Relaxed structures: P-31m SrSb2O6(10-11) on Fm-3m BaF2(110)

3 cells of SrSb2O6(10-11) on 4 of BaF2(110), with [2-1-1-3] along [1-1-2]; the film is strained by +1.0% and −4.9% in the plane and +2.5% along its normal. The learned potential PET-MAD placed the film on the substrate, for up to three pairs of terminations. DFT then relaxed up to 6 Å on each side of the interface, with the rest of the substrate held and the rest of the film rigid, and the same atoms of each slab alone.

The interface (36 Ba, 72 F, 108 O, 36 Sb and 18 Sr atoms), relaxed in r2SCAN+rVV10:
270
Lattice="4.3524 6.1552 0 -13.0572 6.1552 0 0 0 53.76" pbc="T T F"
F -2.176 1.424 7.002
F -6.527 4.73 6.991
F -2.175 4.73 6.991
F 2.177 4.73 6.991
F -10.881 7.579 7.002
F -6.528 7.579 7.002
F -2.176 7.579 7.002
F -6.527 10.885 6.991
Ba -0.001 0 7.079
Ba -8.706 6.155 7.079
Ba -4.354 6.155 7.079
Ba -0.001 6.155 7.079
F 0 1.529 9.136
Ba -6.531 3.079 9.057
Ba -2.179 3.079 9.057
Ba 2.174 3.079 9.057
F -8.706 4.629 9.135
F -4.354 4.629 9.135
F -0.001 4.629 9.135
F -8.705 7.684 9.136
F -4.352 7.684 9.136
F 0 7.684 9.136
Ba -6.531 9.234 9.057
F -8.706 10.784 9.135
Ba -0.002 0 11.331
F -2.177 1.545 11.299
F -6.528 4.61 11.299
F -2.175 4.61 11.299
F 2.177 4.61 11.299
Ba -8.707 6.156 11.331
Ba -4.354 6.156 11.331
Ba -0.002 6.156 11.331
F -10.882 7.7 11.299
F -6.53 7.7 11.299
F -2.177 7.7 11.299
F -6.528 10.765 11.299
F 0 1.539 13.497
Ba -6.529 3.078 13.497
Ba -2.176 3.078 13.497
Ba 2.176 3.078 13.497
F -8.705 4.616 13.497
F -4.352 4.616 13.497
F 0 4.616 13.497
F -8.705 7.694 13.497
F -4.352 7.694 13.497
F 0 7.694 13.497
Ba -6.529 9.233 13.497
F -8.705 10.772 13.497
Ba 0 0 15.673
F -2.176 1.539 15.673
F -6.529 4.616 15.673
F -2.176 4.616 15.673
F 2.176 4.616 15.673
Ba -8.705 6.155 15.673
Ba -4.352 6.155 15.673
Ba 0 6.155 15.673
F -10.881 7.694 15.673
F -6.529 7.694 15.673
F -2.176 7.694 15.673
F -6.529 10.772 15.673
F 0 1.539 17.849
Ba -6.529 3.078 17.849
Ba -2.176 3.078 17.849
Ba 2.176 3.078 17.849
F -8.705 4.616 17.849
F -4.352 4.616 17.849
F 0 4.616 17.849
F -8.705 7.694 17.849
F -4.352 7.694 17.849
F 0 7.694 17.849
Ba -6.529 9.233 17.849
F -8.705 10.772 17.849
F -2.205 1.502 19.982
F -2.167 4.611 20.029
F 2.196 4.653 19.988
Ba -13.027 6.178 19.973
Ba -8.685 6.165 20.047
F -10.804 7.734 20.046
F -2.233 7.676 20.036
F -6.56 4.582 20.052
Ba -4.381 6.13 20.069
Ba -0.018 6.152 20.087
F -6.506 7.724 20.074
F -6.525 10.755 20.06
F 0.106 1.736 21.963
F -4.387 4.489 22.148
Ba -2.193 3.011 22.153
F -8.814 4.642 22.179
Ba -2.32 9.212 22.229
Ba -10.767 9.326 22.171
F -8.652 10.837 22.16
F -8.584 7.684 22.287
F -0.224 7.698 22.306
Ba -6.515 9.275 22.303
F 0.18 4.696 22.351
F -4.438 7.583 22.407
F 2.125 7.167 23.792
F -6.661 4.874 23.919
F -2.084 4.651 24.041
Ba -12.831 6.451 24.122
F -10.748 7.839 24.213
F -6.511 10.924 24.358
Ba -4.356 5.772 24.453
Ba -8.765 6.181 24.453
Ba -0.189 6.28 24.509
F -2.483 7.481 25.113
F -6.469 7.224 25.302
F 3.24 4.654 25.383
O -0.134 0.775 26.683
O -5.711 4.152 26.74
O -2.956 4.927 26.734
O 1.359 6.111 26.714
O -8.618 8.264 26.663
O -5.554 9.106 26.976
Sb 3.16 5.45 27.212
Sb -6.803 7.74 27.243
O -7.819 5.899 27.412
Sb -3.992 3.585 27.518
O -0.499 7.916 27.46
O 2.254 3.707 27.642
Sr -3.036 7.412 27.626
Sr -0.092 2.911 27.93
Sr -10.319 5.072 27.96
O -5.412 6.604 28.067
O -8.387 10.68 28.071
O -2.535 2.505 28.237
Sb -6.441 4.949 28.421
Sb -9.271 8.928 28.425
Sb 0.867 6.89 28.464
O -0.331 5.354 28.881
O -10.467 7.4 28.899
O -3.205 9.527 28.889
O 2.596 6.164 29.016
O -7.533 8.242 29.046
O -4.74 4.187 29.193
O -2.538 6.606 30.216
O 0.377 2.451 30.255
O -6.969 5.402 30.294
O 0.34 7.383 30.313
O -9.753 9.413 30.326
O -5.442 10.659 30.256
Sb -8.033 3.797 30.781
Sb -0.822 5.83 30.758
Sb -10.923 7.893 30.788
O -1.705 4.081 31.116
O -11.839 6.147 31.109
O -4.586 8.211 31.122
Sr 3.139 5.5 31.402
Sr -7.018 7.589 31.421
Sr -4.121 3.43 31.481
O 0.684 4.931 31.666
O -9.451 6.979 31.705
O -2.201 9.05 31.699
Sb -0.201 3.189 32.017
Sb -10.357 5.24 32.017
Sb -3.103 7.292 32.017
O -1.335 1.616 32.461
O -4.237 5.719 32.461
O -7.138 9.823 32.461
O 1.545 2.457 32.56
O -8.61 4.509 32.56
O -1.356 6.561 32.56
O -3.554 2.788 33.802
O -6.456 6.892 33.802
O -9.357 10.996 33.802
O -0.673 3.628 33.901
O -10.829 5.68 33.901
O -3.575 7.732 33.901
Sb -1.808 2.056 34.345
Sb -4.709 6.16 34.345
Sb -7.611 10.263 34.345
O -5.607 4.413 34.682
O 1.647 6.465 34.682
O -8.509 8.517 34.682
Sr -8.036 3.808 34.961
Sr -0.782 5.86 34.961
Sr -10.938 7.912 34.961
O -0.306 1.149 35.245
O -3.208 5.252 35.245
O -6.11 9.355 35.245
Sb -4.106 3.505 35.581
Sb 3.148 5.557 35.581
Sb -7.008 7.608 35.581
O 2.014 3.984 36.026
O -8.142 6.036 36.026
O -0.888 8.087 36.026
O -2.36 2.773 36.124
O -5.261 6.877 36.124
O -8.163 10.98 36.124
O -0.205 5.157 37.367
O -10.361 7.208 37.367
O -3.107 9.26 37.367
O -4.579 3.945 37.465
O 2.675 5.996 37.465
O -7.48 8.048 37.465
Sb 1.541 4.424 37.909
Sb -8.614 6.476 37.909
Sb -1.36 8.528 37.909
O 0.643 2.678 38.247
O -9.512 4.73 38.247
O -2.258 6.782 38.247
Sr -1.786 2.073 38.526
Sr -4.687 6.176 38.526
Sr -7.589 10.28 38.526
O -7.113 5.568 38.809
O 0.141 7.62 38.809
O -10.015 9.672 38.809
Sb -8.011 3.821 39.146
Sb -0.757 5.873 39.146
Sb -10.913 7.925 39.146
O -1.891 4.3 39.59
O -12.047 6.352 39.59
O -4.793 8.404 39.59
O -6.265 3.09 39.689
O 0.989 5.141 39.689
O -9.166 7.193 39.689
O -1.209 1.369 40.931
O -4.11 5.473 40.931
O -7.012 9.576 40.931
O -8.484 4.261 41.03
O -1.23 6.313 41.03
O -11.385 8.364 41.03
Sb -2.364 4.741 41.474
Sb -12.52 6.792 41.474
Sb -5.266 8.844 41.474
O -3.262 2.994 41.811
O -6.163 7.098 41.811
O -9.065 11.201 41.811
Sr 1.547 4.482 42.031
Sr -8.609 6.534 42.031
Sr -1.355 8.585 42.031
O -0.867 3.83 42.37
O -11.023 5.881 42.37
O -3.769 7.933 42.37
Sb -1.773 2.087 42.727
Sb -4.675 6.191 42.727
Sb -7.576 10.294 42.727
O -5.803 4.621 43.168
O 1.451 6.673 43.168
O -8.705 8.725 43.168
O -0.034 1.339 43.27
O -2.936 5.442 43.27
O -5.837 9.546 43.27
O 2.076 3.746 44.337
O -8.079 5.798 44.337
O -0.825 7.85 44.337
O -2.269 2.537 44.618
O -5.17 6.641 44.618
O -8.072 10.744 44.618
Sb -6.358 5.083 45.035
Sb 0.896 7.134 45.035
Sb -9.26 9.186 45.035
O -0.075 5.397 45.266
O -10.231 7.449 45.266
O -2.977 9.5 45.266
Sr 0.402 0.752 45.689
Sr -2.5 4.855 45.689
Sr -5.402 8.959 45.689
O -4.962 4.075 45.991
O 2.292 6.127 45.991
O -7.863 8.178 45.991
Sb 1.37 4.326 46.076
Sb -8.785 6.378 46.076
Sb -1.532 8.429 46.076
O 0.204 3.024 46.724
O -9.951 5.076 46.724
O -2.697 7.128 46.724
O -7.04 5.775 46.753
O 0.214 7.827 46.753
O -9.941 9.879 46.753

The strained slab of P-31m SrSb2O6(10-11) alone (108 O, 36 Sb and 18 Sr atoms), relaxed in r2SCAN+rVV10:
162
Lattice="4.3524 6.1552 0 -13.0572 6.1552 0 0 0 33.6" pbc="T T F"
O 0.107 0.791 6.84
O -5.694 4.19 6.815
O -2.795 4.895 6.84
O 1.56 6.242 6.815
O -8.595 8.294 6.815
O -5.694 8.997 6.84
Sb -3.951 3.594 7.492
Sb 3.303 5.646 7.492
Sb -6.852 7.698 7.492
O 2.393 3.844 7.557
O -7.762 5.896 7.557
O -0.509 7.947 7.556
Sr -0.077 3.08 7.862
Sr -10.233 5.132 7.862
Sr -2.98 7.184 7.862
O -2.504 2.526 8.296
O -5.406 6.629 8.297
O -8.307 10.733 8.297
Sb -6.373 4.894 8.522
Sb 0.881 6.946 8.522
Sb -9.274 8.998 8.522
O -0.307 5.392 8.934
O -10.462 7.444 8.934
O -3.209 9.496 8.934
O -4.654 4.177 9.223
O 2.601 6.23 9.223
O -7.555 8.282 9.223
O 0.365 2.483 10.28
O -2.537 6.587 10.28
O -5.438 10.69 10.28
O -6.928 5.351 10.384
O 0.327 7.403 10.383
O -9.829 9.455 10.384
Sb -0.801 5.837 10.825
Sb -10.957 7.889 10.825
Sb -3.703 9.941 10.825
O -1.703 4.097 11.174
O -11.858 6.149 11.174
O -4.604 8.2 11.174
Sr -4.123 3.438 11.523
Sr 3.131 5.491 11.523
Sr -7.024 7.542 11.523
O 0.684 4.934 11.745
O -9.472 6.986 11.745
O -2.218 9.037 11.745
Sb -0.211 3.187 12.07
Sb -10.366 5.238 12.07
Sb -3.112 7.29 12.07
O -1.345 1.614 12.514
O -4.246 5.717 12.514
O -7.148 9.821 12.514
O 1.536 2.455 12.613
O -8.62 4.507 12.613
O -1.366 6.558 12.613
O -3.564 2.786 13.855
O -6.465 6.89 13.855
O -9.367 10.993 13.855
O -0.683 3.626 13.954
O -10.839 5.678 13.954
O -3.585 7.73 13.954
Sb -1.817 2.054 14.398
Sb -4.719 6.158 14.398
Sb -7.621 10.261 14.398
O -5.617 4.411 14.735
O 1.637 6.463 14.735
O -8.518 8.515 14.735
Sr -8.046 3.806 15.015
Sr -0.792 5.858 15.015
Sr -10.947 7.909 15.015
O -0.316 1.146 15.298
O -3.218 5.25 15.298
O -6.119 9.353 15.298
Sb -4.116 3.503 15.635
Sb 3.138 5.555 15.635
Sb -7.017 7.606 15.635
O 2.004 3.982 16.079
O -8.151 6.034 16.079
O -0.897 8.085 16.079
O -2.369 2.771 16.178
O -5.271 6.875 16.178
O -8.173 10.978 16.178
O -0.215 5.154 17.42
O -10.37 7.206 17.42
O -3.116 9.258 17.42
O -4.588 3.942 17.519
O 2.666 5.994 17.519
O -7.49 8.046 17.519
Sb 1.531 4.422 17.963
Sb -8.624 6.474 17.963
Sb -1.37 8.526 17.963
O 0.634 2.676 18.3
O -9.522 4.728 18.3
O -2.268 6.779 18.3
Sr -1.795 2.07 18.579
Sr -4.697 6.174 18.579
Sr -7.599 10.277 18.579
O -7.123 5.566 18.863
O 0.131 7.618 18.863
O -10.024 9.67 18.863
Sb -8.021 3.819 19.199
Sb -0.767 5.871 19.199
Sb -10.922 7.923 19.199
O -1.901 4.298 19.644
O -12.056 6.35 19.644
O -4.802 8.402 19.644
O -6.275 3.087 19.743
O 0.979 5.139 19.743
O -9.176 7.191 19.743
O -1.218 1.367 20.985
O -4.12 5.471 20.985
O -7.022 9.574 20.985
O -8.493 4.259 21.083
O -1.239 6.31 21.083
O -11.395 8.362 21.083
Sb -2.374 4.738 21.527
Sb -12.529 6.79 21.527
Sb -5.275 8.842 21.527
O -3.271 2.992 21.865
O -6.173 7.096 21.865
O -9.075 11.199 21.865
Sr 1.537 4.48 22.084
Sr -8.618 6.532 22.084
Sr -1.364 8.583 22.084
O -0.877 3.827 22.423
O -11.032 5.879 22.423
O -3.778 7.931 22.423
Sb -1.783 2.085 22.781
Sb -4.684 6.189 22.781
Sb -7.586 10.292 22.781
O -5.813 4.619 23.221
O 1.441 6.671 23.221
O -8.714 8.723 23.221
O -0.044 1.337 23.323
O -2.946 5.44 23.323
O -5.847 9.544 23.323
O 2.067 3.744 24.39
O -8.089 5.796 24.39
O -0.835 7.847 24.39
O -2.279 2.535 24.671
O -5.18 6.638 24.671
O -8.082 10.742 24.671
Sb -6.368 5.081 25.089
Sb 0.886 7.132 25.089
Sb -9.27 9.184 25.089
O -0.085 5.395 25.32
O -10.241 7.446 25.32
O -2.987 9.498 25.32
Sr 0.392 0.75 25.742
Sr -2.51 4.853 25.742
Sr -5.411 8.957 25.742
O -4.971 4.073 26.044
O 2.283 6.124 26.044
O -7.873 8.176 26.044
Sb 1.36 4.324 26.13
Sb -8.795 6.375 26.13
Sb -1.541 8.427 26.13
O 0.195 3.022 26.778
O -9.961 5.074 26.778
O -7.049 5.773 26.806
O -2.707 7.125 26.778
O 0.205 7.825 26.806
O -9.951 9.876 26.806
